Relaxed surfaces of PdTe2Al (P-3m1)

Miller indices refer to the conventional cell with roughly a = 4.2 Å, c = 14.6 Å. A slab's termination, or an adsorbate's site, needn't be the most stable one. Unless it was free, the lattice is the bulk crystal's, which may come from another functional.

A (0001) slab (2 Al, 2 Pd and 4 Te atoms), relaxed in r2SCAN+rVV10:
8
Lattice="4.1395 0 0 -2.0698 3.5849 0 0 0 25.6999" pbc="T T F"
Te 2.07 1.195 7.137
Al 0 2.39 8.355
Te 0 2.39 10.945
Pd 2.07 1.195 11.992
Pd 0 2.39 13.708
Te 2.07 1.195 14.755
Al 2.07 1.195 17.345
Te 0 2.39 18.563

A (01-16) slab (12 Al, 12 Pd and 24 Te atoms), relaxed in r2SCAN+rVV10 with the first 20 atoms held:
48
Lattice="4.1395 0 0 0 26.2164 0 0 0 26.5422" pbc="T T F"
Te 2.07 20.441 11.027
Pd 0 15.924 11.239
Pd 0 18.861 11.204
Te 0 1.304 11.319
Te 2.07 14.344 11.416
Al 0 9.922 11.492
Al 2.07 1.588 13.001
Te 0 23.382 13.076
Te 2.07 10.206 13.174
Pd 2.07 18.865 13.289
Pd 2.07 21.802 13.254
Te 2.07 4.245 13.368
Al 2.07 12.863 13.541
Te 0 17.285 13.466
Te 2.07 0.107 15.126
Al 0 4.529 15.051
Te 0 13.148 15.223
Pd 0 21.806 15.338
Pd 0 24.744 15.303
Te 2.07 20.227 15.515
Te 2.07 7.991 6.888
Te 0 21.282 7.277
Al 0 6.129 7.695
Te 2.07 4.536 8.671
Al 2.07 21.837 8.686
Te 0 17.28 8.85
Pd 0 8.301 8.874
Te 0 11.087 9.035
Te 2.07 24.496 9.262
Al 2.07 7.032 9.587
Pd 2.07 17.411 10.368
Pd 2.07 11.251 10.778
Al 0 24.876 10.87
Te 0 7.222 11.367
Te 0 7.229 15.175
Al 0 15.792 15.672
Pd 2.07 3.2 15.764
Pd 2.07 23.257 16.174
Al 2.07 7.419 16.955
Te 2.07 16.172 17.28
Te 0 3.364 17.508
Pd 0 6.15 17.668
Te 0 23.387 17.692
Te 2.07 9.916 17.871
Al 2.07 18.83 17.856
Al 0 8.322 18.847
Te 0 19.385 19.265
Te 2.07 6.46 19.655
